Relaxed structures from a DFT study of the asymmetric 90.0° tilt grain boundary about [110], (-1 1 0)/(0 0 -1) in CsCl-type RuAl

They can include metastable forms and reference structures, such as a clean host or a free molecule. Learned potentials proposed many of the starting structures, and made any amorphous part.

A form of the boundary (168 Al and 168 Ru atoms), relaxed in r2SCAN:
336
Lattice="4.2186 0 0.0008 0 20.9872 -0.0113 -0.0072 6.8512 51.0021" pbc="T T T"
Ru 1.054 11.986 1.049
Al 3.164 13.476 1.038
Ru 1.055 14.976 1.036
Al 3.164 16.476 1.041
Ru 1.055 17.98 1.046
Al 3.164 1.508 1.054
Ru 1.054 3.01 1.054
Al 3.164 4.509 1.059
Ru 1.054 6.007 1.065
Al 3.164 7.505 1.066
Ru 1.054 8.999 1.068
Al 3.164 10.494 1.054
Al 3.164 19.487 1.05
Ru 1.055 20.992 1.05
Al 1.054 1.526 3.15
Ru 3.164 14.968 3.136
Al 1.055 16.455 3.14
Ru 3.164 17.975 3.141
Al 1.055 19.488 3.137
Ru 3.163 3.022 3.163
Al 1.054 4.52 3.168
Ru 3.163 6.002 3.174
Al 1.054 7.491 3.178
Ru 3.163 8.994 3.175
Al 1.054 10.496 3.174
Ru 3.163 11.986 3.158
Al 1.054 13.48 3.151
Ru 3.163 21 3.155
Al 3.163 16.429 5.234
Ru 1.055 17.957 5.212
Al 3.164 19.48 5.229
Ru 1.055 21.011 5.226
Al 3.164 1.557 5.258
Ru 1.054 3.044 5.265
Al 3.163 4.523 5.307
Ru 1.054 6.004 5.308
Al 3.163 7.465 5.285
Ru 1.054 8.984 5.283
Al 3.163 10.5 5.269
Ru 1.054 12 5.278
Al 3.163 13.501 5.265
Ru 1.054 14.955 5.265
Al 1.054 19.455 7.246
Al 1.054 1.593 7.318
Ru 3.163 8.966 7.345
Al 1.054 10.502 7.339
Al 1.054 16.396 7.329
Ru 3.164 17.917 7.286
Ru 3.163 21.023 7.293
Ru 3.163 3.048 7.427
Ru 3.163 12.031 7.366
Ru 3.163 14.963 7.44
Al 1.054 4.531 7.453
Ru 3.163 6.001 7.461
Al 1.054 7.487 7.451
Al 1.054 13.496 7.45
Al 3.164 19.438 9.243
Al 3.163 10.507 9.272
Ru 1.055 17.902 9.304
Ru 1.055 21.01 9.256
Al 3.163 1.531 9.484
Al 3.163 7.519 9.54
Ru 1.054 9.082 9.48
Al 3.164 16.446 9.529
Ru 1.054 3.021 9.563
Ru 1.054 6.027 9.628
Ru 1.054 11.981 9.567
Al 3.164 13.517 9.587
Al 3.163 4.519 9.671
Ru 1.055 14.925 9.711
Al 1.055 19.479 11.119
Ru 3.164 20.793 11.388
Al 1.054 22.279 11.387
Al 1.053 7.759 11.52
Ru 3.161 9.309 11.477
Ru 3.166 11.717 11.488
Ru 3.164 18.136 11.464
Al 1.054 4.473 11.635
Al 1.055 16.713 11.559
Ru 1.056 13.173 11.794
Ru 3.165 15.076 11.844
Ru 3.164 2.795 11.915
Ru 3.163 6.174 11.951
Al 1.055 10.772 13.184
Al 3.165 13.052 13.544
Ru 1.056 19.251 13.501
Al 3.166 8.344 13.622
Al 1.056 15.004 13.627
Al 3.167 17.041 13.591
Al 1.055 2.455 13.749
Al 1.055 6.382 13.742
Al 3.162 21.399 13.664
Al 3.165 4.429 13.768
Ru 3.165 10.709 14.684
Ru 1.056 8.657 14.933
Ru 1.056 12.847 14.905
Ru 3.165 15.03 15.027
Ru 1.058 17.153 15.039
Ru 3.165 19.188 15.006
Ru 3.165 2.36 15.127
Ru 3.164 6.478 15.116
Ru 1.053 21.221 15.106
Ru 1.055 4.43 15.235
Al 1.055 10.768 16.365
Al 3.165 12.82 16.398
Al 3.166 8.68 16.457
Al 1.056 14.933 16.499
Al 1.055 6.598 16.591
Al 3.166 17.077 16.552
Al 1.056 19.159 16.615
Al 3.164 21.254 16.616
Al 1.056 2.342 16.666
Al 3.165 4.444 16.676
Ru 3.165 10.764 17.916
Ru 1.056 12.833 17.932
Ru 1.057 8.7 17.968
Ru 3.165 14.931 17.984
Ru 1.056 17.033 18.027
Ru 3.165 19.145 18.044
Ru 1.056 4.475 18.126
Ru 3.164 6.59 18.064
Ru 1.055 21.24 18.096
Ru 3.165 23.344 18.122
Al 1.056 6.602 19.534
Al 3.166 8.694 19.484
Al 1.055 10.772 19.456
Al 3.165 12.846 19.455
Al 1.056 14.927 19.482
Al 3.165 17.025 19.514
Al 3.165 4.478 19.579
Al 1.056 19.127 19.553
Al 3.165 21.238 19.576
Al 1.055 23.347 19.589
Ru 3.165 6.591 21.027
Ru 1.057 8.689 20.988
Ru 3.165 10.776 20.967
Ru 1.055 12.852 20.976
Ru 3.165 14.933 20.994
Ru 1.056 17.024 21.013
Ru 3.165 19.127 21.033
Ru 1.056 4.482 21.052
Ru 1.055 21.236 21.055
Ru 3.165 23.35 21.066
Al 3.165 4.476 22.532
Al 1.056 6.589 22.515
Al 3.166 8.688 22.495
Al 1.055 10.77 22.486
Al 3.165 12.853 22.491
Al 1.055 14.94 22.5
Al 3.165 17.03 22.511
Al 1.055 19.128 22.522
Al 3.164 21.234 22.536
Al 1.056 23.347 22.538
Ru 1.056 4.473 24.013
Ru 3.166 6.579 24.005
Ru 1.056 8.679 23.995
Ru 3.165 10.77 23.991
Ru 1.056 12.858 23.995
Ru 3.165 14.945 24.003
Ru 1.056 17.036 24.01
Ru 3.165 19.131 24.017
Ru 1.055 21.236 24.022
Ru 3.165 23.347 24.021
Al 3.165 4.468 25.501
Al 1.056 6.579 25.496
Al 3.166 8.679 25.495
Al 1.056 10.773 25.494
Al 3.165 12.861 25.5
Al 1.056 14.95 25.506
Al 3.165 17.038 25.511
Al 1.055 19.132 25.511
Al 3.164 21.232 25.51
Al 1.056 23.343 25.505
Ru 1.055 4.464 26.985
Ru 3.166 6.575 26.984
Ru 1.056 8.68 26.989
Ru 3.165 10.775 26.996
Ru 1.056 12.866 27.003
Ru 3.165 14.953 27.011
Ru 1.056 17.041 27.015
Ru 3.165 19.132 27.011
Ru 1.055 21.232 27.001
Ru 3.165 23.338 26.993
Al 3.165 4.464 28.467
Al 1.056 6.577 28.47
Al 3.165 8.683 28.484
Al 1.056 10.781 28.495
Al 3.165 12.871 28.506
Al 1.056 14.958 28.515
Al 3.165 17.041 28.52
Al 1.055 19.123 28.511
Al 3.164 21.222 28.491
Al 1.056 23.335 28.474
Ru 1.056 4.461 29.94
Ru 3.165 6.575 29.951
Ru 1.056 8.684 29.973
Ru 3.165 10.787 29.993
Ru 1.056 12.878 30.011
Ru 3.166 14.959 30.029
Ru 1.056 17.035 30.039
Ru 3.164 19.122 30.018
Ru 1.055 21.22 29.978
Ru 3.165 23.329 29.954
Al 3.165 4.464 31.417
Al 1.056 6.573 31.43
Al 1.056 23.333 31.427
Al 3.165 8.684 31.453
Al 1.055 10.786 31.492
Al 3.165 12.884 31.524
Al 3.165 17.039 31.55
Al 1.054 19.117 31.522
Al 3.165 21.209 31.472
Al 1.056 14.965 31.551
Ru 1.056 4.467 32.883
Ru 3.165 6.571 32.91
Ru 1.056 21.221 32.941
Ru 3.165 23.336 32.88
Ru 1.056 8.666 32.961
Ru 3.164 10.778 32.979
Ru 1.055 12.88 33.021
Ru 3.164 19.111 33.038
Ru 3.165 14.978 33.074
Ru 1.056 17.047 33.09
Al 1.056 23.367 34.329
Al 3.165 25.469 34.34
Al 1.057 6.557 34.39
Al 3.165 8.652 34.391
Al 3.166 21.213 34.415
Al 1.055 10.734 34.454
Al 3.165 12.878 34.507
Al 1.055 19.131 34.549
Al 1.055 14.991 34.608
Al 3.165 17.043 34.641
Ru 3.165 23.381 35.77
Ru 3.167 6.59 35.899
Ru 1.057 21.333 35.89
Ru 1.056 25.451 35.879
Ru 1.055 8.623 36
Ru 3.163 10.658 35.966
Ru 1.056 12.781 35.979
Ru 3.165 14.964 36.1
Ru 3.164 19.154 36.073
Ru 1.056 17.102 36.322
Al 1.056 23.382 37.238
Al 1.058 6.412 37.342
Al 3.166 21.429 37.264
Al 3.166 25.356 37.257
Al 1.054 10.77 37.414
Al 3.165 12.807 37.379
Al 1.055 19.467 37.384
Ru 3.165 8.56 37.505
Al 1.055 14.759 37.462
Al 3.165 17.039 37.822
Ru 1.058 21.637 39.055
Ru 1.057 25.016 39.091
Ru 1.056 12.735 39.162
Ru 3.165 14.638 39.212
Al 3.165 11.098 39.447
Al 3.167 23.338 39.37
Ru 1.056 9.675 39.542
Ru 1.055 16.094 39.518
Ru 1.059 18.502 39.529
Al 3.168 20.052 39.485
Al 3.166 5.532 39.618
Ru 1.057 7.018 39.618
Al 3.166 8.332 39.887
Ru 3.166 12.886 41.295
Al 1.057 23.292 41.334
Al 1.057 14.294 41.418
Ru 3.166 15.83 41.439
Ru 3.167 21.784 41.377
Ru 3.167 24.79 41.443
Al 1.056 11.365 41.477
Ru 3.167 18.729 41.525
Al 1.058 20.292 41.466
Al 1.057 26.28 41.522
Ru 3.166 9.909 41.702
Al 1.057 17.304 41.734
Ru 3.166 6.801 41.75
Al 1.057 8.373 41.762
Ru 1.058 21.81 43.545
Ru 1.057 12.848 43.566
Al 3.167 14.315 43.555
Ru 1.058 15.78 43.64
Al 3.167 20.324 43.555
Al 3.167 23.28 43.553
Ru 1.058 24.763 43.578
Ru 1.057 6.788 43.713
Ru 1.057 9.894 43.72
Al 3.167 11.415 43.676
Al 3.167 17.309 43.667
Ru 1.058 18.845 43.661
Al 3.167 26.218 43.687
Al 3.167 8.356 43.76
Ru 3.167 12.856 45.74
Al 1.057 14.31 45.741
Ru 3.167 15.811 45.728
Al 1.058 17.311 45.736
Ru 3.167 18.827 45.722
Al 1.057 20.346 45.721
Ru 3.167 21.807 45.698
Al 1.057 23.288 45.699
Ru 3.167 24.767 45.74
Al 1.057 26.254 45.747
Ru 3.166 6.8 45.78
Al 1.057 8.331 45.777
Ru 3.166 9.854 45.794
Al 1.057 11.382 45.772
Ru 1.057 15.825 47.848
Al 3.167 17.315 47.832
Ru 1.057 18.817 47.831
Al 3.167 20.32 47.827
Ru 1.057 21.809 47.832
Al 3.166 23.291 47.838
Ru 1.057 24.789 47.843
Ru 1.057 6.811 47.851
Al 3.166 8.323 47.869
Ru 1.056 9.836 47.864
Al 3.166 11.356 47.866
Ru 1.057 12.843 47.87
Al 3.166 14.331 47.855
Al 3.167 26.285 47.856
Ru 3.166 18.812 49.938
Al 1.057 20.306 49.94
Ru 3.166 21.804 49.94
Al 1.057 23.302 49.946
Ru 3.166 6.819 49.955
Al 1.057 8.324 49.956
Ru 3.166 9.831 49.96
Al 1.056 11.335 49.964
Ru 3.166 12.835 49.97
Al 1.057 14.335 49.968
Ru 3.166 15.825 49.956
Al 1.057 17.317 49.952
Ru 3.167 24.801 49.951
Al 1.057 26.303 49.952

A form of the boundary (168 Al and 168 Ru atoms), relaxed in r2SCAN:
336
Lattice="4.2186 0 0.0006 0 20.9872 0.0045 -0.0094 4.8066 51.1235" pbc="T T T"
Ru 1.055 14.973 1.04
Al 3.164 16.475 1.04
Ru 1.055 17.981 1.026
Al 3.164 19.484 1.041
Ru 1.055 20.986 1.049
Al 3.164 1.502 1.065
Ru 1.054 3.011 1.064
Al 3.163 4.516 1.068
Ru 1.054 6.013 1.056
Al 3.164 7.512 1.065
Ru 1.054 9.001 1.052
Al 3.164 10.489 1.065
Ru 1.055 11.983 1.053
Al 3.164 13.476 1.058
Al 1.054 1.504 3.149
Al 1.055 16.486 3.119
Ru 3.164 17.978 3.132
Al 1.054 19.471 3.13
Ru 3.164 3.017 3.17
Al 1.054 4.528 3.162
Ru 3.164 6.019 3.174
Al 1.055 7.51 3.161
Ru 3.164 8.996 3.182
Al 1.055 10.483 3.171
Ru 3.164 11.979 3.177
Al 1.055 13.472 3.157
Ru 3.164 14.978 3.154
Ru 3.163 20.981 3.154
Al 3.164 1.5 5.25
Ru 1.055 3.026 5.244
Ru 1.055 15.004 5.223
Ru 1.055 17.967 5.231
Al 3.164 19.442 5.241
Ru 1.055 20.966 5.226
Al 3.164 4.556 5.281
Ru 1.055 6.034 5.281
Al 3.164 7.509 5.324
Ru 1.055 8.976 5.289
Al 3.164 10.468 5.315
Ru 1.055 11.973 5.272
Al 3.164 13.479 5.28
Al 3.164 16.501 5.251
Al 1.054 1.486 7.272
Ru 3.164 3.042 7.327
Al 1.055 10.398 7.349
Al 1.055 13.551 7.271
Al 1.054 19.401 7.323
Ru 3.164 20.93 7.308
Al 1.054 4.593 7.352
Ru 3.164 11.971 7.421
Ru 3.164 15.03 7.351
Al 1.054 16.515 7.365
Ru 3.164 17.964 7.405
Ru 3.163 6.041 7.46
Al 1.054 7.509 7.464
Ru 3.164 8.977 7.494
Al 3.164 1.467 9.284
Ru 1.055 3.036 9.307
Ru 1.056 11.968 9.297
Ru 1.055 20.913 9.314
Al 3.164 13.546 9.397
Ru 1.055 14.986 9.416
Al 3.164 4.537 9.544
Al 3.164 19.428 9.54
Ru 1.055 6.036 9.609
Al 3.165 10.502 9.605
Al 3.164 16.477 9.594
Ru 1.055 17.956 9.569
Al 3.164 7.526 9.698
Ru 1.055 9.069 9.683
Al 1.055 1.473 11.155
Al 1.054 13.418 11.26
Ru 3.164 2.802 11.457
Al 1.055 4.298 11.46
Al 1.055 19.624 11.498
Ru 3.164 21.112 11.491
Ru 1.054 10.98 11.629
Al 1.055 16.332 11.58
Al 1.054 7.53 11.686
Ru 3.164 14.795 11.652
Ru 3.164 9.281 11.864
Ru 3.164 17.996 11.93
Ru 3.164 5.865 11.958
Al 3.164 11.783 13.159
Ru 1.056 1.397 13.541
Ru 1.054 14.055 13.563
Al 3.162 3.604 13.678
Al 1.054 9.611 13.681
Al 3.163 16.078 13.693
Al 1.054 18.11 13.744
Al 3.163 20.103 13.652
Al 1.054 5.616 13.771
Al 3.163 7.639 13.764
Ru 1.055 11.919 14.86
Ru 3.163 9.799 15.019
Ru 3.163 13.889 15.003
Ru 3.164 22.338 15.01
Ru 1.052 3.405 15.122
Ru 3.164 5.563 15.138
Ru 3.163 18.117 15.118
Ru 1.054 20.301 15.101
Ru 1.053 7.653 15.195
Ru 1.054 16.001 15.153
Al 3.163 11.842 16.524
Al 3.162 3.458 16.624
Al 3.163 7.692 16.629
Al 1.054 9.797 16.563
Al 1.053 13.905 16.601
Al 3.163 16.022 16.622
Al 1.054 18.162 16.64
Al 3.163 20.244 16.608
Al 1.055 22.342 16.643
Al 1.054 5.551 16.659
Ru 1.053 11.846 18.043
Ru 3.163 13.93 18.045
Ru 1.053 3.458 18.108
Ru 3.163 5.57 18.119
Ru 1.053 7.678 18.114
Ru 3.163 9.777 18.065
Ru 1.054 16.035 18.093
Ru 3.163 18.142 18.104
Ru 1.054 20.245 18.102
Ru 3.163 22.346 18.075
Al 3.162 3.464 19.591
Al 1.054 5.566 19.597
Al 3.163 7.672 19.588
Al 1.054 9.768 19.573
Al 3.163 11.852 19.562
Al 1.053 13.938 19.568
Al 3.163 16.039 19.575
Al 1.054 18.14 19.588
Al 3.163 20.241 19.587
Al 1.054 22.344 19.594
Ru 1.053 3.461 21.085
Ru 3.163 5.564 21.09
Ru 1.054 7.667 21.082
Ru 3.163 9.762 21.073
Ru 1.054 11.853 21.061
Ru 3.162 13.946 21.062
Ru 1.053 16.042 21.073
Ru 3.163 18.14 21.083
Ru 1.053 20.244 21.08
Ru 3.163 22.347 21.077
Al 3.162 3.458 22.578
Al 1.054 5.562 22.578
Al 3.163 7.664 22.576
Al 1.054 9.763 22.57
Al 3.163 11.856 22.565
Al 1.053 13.946 22.563
Al 3.163 16.041 22.569
Al 1.053 18.143 22.57
Al 3.163 20.246 22.572
Al 1.054 22.346 22.573
Ru 1.053 3.461 24.07
Ru 3.163 5.561 24.069
Ru 1.054 7.661 24.068
Ru 3.163 9.759 24.067
Ru 1.054 11.854 24.065
Ru 3.163 13.949 24.064
Ru 1.054 16.046 24.063
Ru 3.163 18.144 24.063
Ru 1.053 20.243 24.066
Ru 3.163 22.345 24.068
Al 3.162 3.458 25.564
Al 1.054 5.56 25.563
Al 3.163 7.662 25.563
Al 1.054 9.76 25.563
Al 3.163 11.856 25.564
Al 1.053 13.949 25.559
Al 3.163 16.044 25.56
Al 1.053 18.143 25.56
Al 3.163 20.245 25.559
Al 1.054 22.346 25.558
Ru 1.053 3.46 27.054
Ru 3.164 5.562 27.057
Ru 1.054 7.661 27.059
Ru 3.163 9.759 27.059
Ru 1.054 11.856 27.059
Ru 3.163 13.951 27.058
Ru 1.054 16.045 27.056
Ru 3.163 18.143 27.055
Ru 1.054 20.243 27.053
Ru 3.163 22.344 27.052
Al 3.163 3.459 28.55
Al 1.054 18.141 28.546
Al 3.163 20.243 28.545
Al 1.054 22.346 28.545
Al 1.054 5.559 28.55
Al 3.163 7.661 28.552
Al 1.054 9.764 28.553
Al 3.164 11.859 28.559
Al 1.053 13.949 28.557
Al 3.163 16.042 28.552
Ru 1.054 3.458 30.046
Ru 3.163 5.561 30.042
Ru 1.054 7.664 30.04
Ru 3.163 9.763 30.049
Ru 1.053 16.043 30.049
Ru 3.163 18.138 30.041
Ru 1.054 20.24 30.032
Ru 3.164 22.344 30.038
Ru 1.055 11.859 30.06
Ru 3.163 13.952 30.062
Al 3.163 3.461 31.528
Al 1.054 5.564 31.535
Al 3.163 7.665 31.535
Al 1.054 9.765 31.547
Al 3.163 16.037 31.549
Al 1.054 18.132 31.535
Al 3.163 20.239 31.525
Al 1.054 22.341 31.531
Al 3.164 11.867 31.554
Al 1.054 13.953 31.56
Ru 1.053 3.459 33.048
Ru 3.163 5.56 33.021
Ru 1.054 7.663 33.019
Ru 3.163 9.77 33.03
Ru 3.163 18.127 33.009
Ru 1.053 20.234 33.003
Ru 3.164 22.347 33.014
Ru 1.054 11.875 33.077
Ru 3.163 13.959 33.08
Ru 1.054 16.028 33.057
Al 3.162 3.463 34.479
Al 1.054 5.561 34.514
Al 3.163 7.643 34.483
Al 1.054 9.783 34.501
Al 3.163 11.9 34.521
Al 1.054 18.112 34.494
Al 3.163 20.254 34.464
Al 1.055 22.347 34.498
Al 1.054 13.963 34.599
Al 3.163 16.007 34.559
Ru 3.163 18.151 35.927
Ru 3.163 5.504 36.022
Ru 1.054 7.688 36.005
Ru 3.163 9.804 35.97
Ru 1.053 20.241 35.985
Ru 3.164 22.399 36
Ru 1.053 3.467 36.113
Ru 1.054 11.915 36.119
Ru 1.054 16.006 36.103
Ru 3.162 13.886 36.262
Al 3.163 7.695 37.378
Al 1.053 9.727 37.43
Al 3.163 16.193 37.441
Al 1.054 18.166 37.358
Al 3.163 20.189 37.351
Al 1.055 22.201 37.444
Al 1.054 5.702 37.471
Ru 3.163 11.749 37.56
Ru 3.161 24.408 37.581
Al 1.053 14.022 37.963
Ru 1.053 7.809 39.193
Ru 1.053 19.94 39.165
Ru 1.053 16.523 39.258
Al 3.163 18.275 39.437
Al 3.162 9.473 39.543
Ru 1.053 11.009 39.471
Ru 3.163 14.825 39.494
Ru 1.053 4.693 39.632
Al 3.162 6.181 39.625
Al 3.162 21.507 39.662
Ru 1.053 23.003 39.665
Al 3.163 12.386 39.862
Al 3.162 24.332 39.968
Ru 3.161 16.736 41.439
Al 1.053 18.279 41.425
Al 1.053 9.328 41.529
Al 1.052 15.302 41.517
Ru 3.162 19.768 41.513
Al 1.053 6.377 41.583
Ru 3.162 7.849 41.553
Al 1.053 21.268 41.578
Ru 3.162 10.819 41.707
Al 1.053 12.259 41.726
Ru 3.162 4.892 41.808
Ru 3.161 13.837 41.826
Ru 3.162 22.768 41.815
Al 1.053 24.337 41.838
Ru 1.053 16.828 43.629
Ru 1.053 7.841 43.717
Ru 1.053 13.834 43.701
Al 3.162 18.296 43.658
Ru 1.053 19.764 43.663
Ru 1.053 4.875 43.814
Al 3.162 6.404 43.799
Al 3.162 9.289 43.758
Ru 1.053 10.775 43.772
Al 3.162 15.406 43.774
Al 3.163 21.212 43.77
Ru 1.053 22.763 43.796
Al 3.162 12.253 43.851
Al 3.162 24.319 43.851
Al 1.053 12.325 45.843
Ru 3.162 13.831 45.85
Al 1.052 15.337 45.808
Ru 3.162 16.829 45.833
Al 1.052 18.296 45.798
Ru 3.162 19.77 45.842
Al 1.053 21.249 45.841
Ru 3.162 4.839 45.896
Al 1.052 6.363 45.881
Ru 3.162 7.837 45.892
Al 1.053 9.304 45.871
Ru 3.162 10.8 45.9
Ru 3.162 22.779 45.878
Al 1.053 24.304 45.873
Ru 1.052 13.826 47.946
Ru 1.053 16.808 47.94
Ru 1.053 19.785 47.948
Ru 1.053 4.823 47.969
Al 3.162 6.333 47.992
Ru 1.053 7.827 47.99
Al 3.162 9.319 48.003
Ru 1.053 10.827 47.969
Al 3.162 12.332 47.966
Al 3.162 15.321 47.951
Al 3.162 18.295 47.961
Al 3.162 21.276 47.961
Ru 1.053 22.788 47.953
Al 3.162 24.301 47.973
Ru 3.162 4.819 50.074
Al 1.052 6.321 50.082
Ru 3.162 7.824 50.096
Al 1.052 9.33 50.082
Ru 3.162 10.832 50.082
Al 1.052 12.329 50.064
Ru 3.162 13.822 50.07
Al 1.053 15.315 50.058
Ru 3.162 16.803 50.07
Al 1.053 18.293 50.057
Ru 3.163 19.791 50.066
Al 1.053 21.289 50.054
Ru 3.163 22.794 50.059
Al 1.053 24.303 50.058
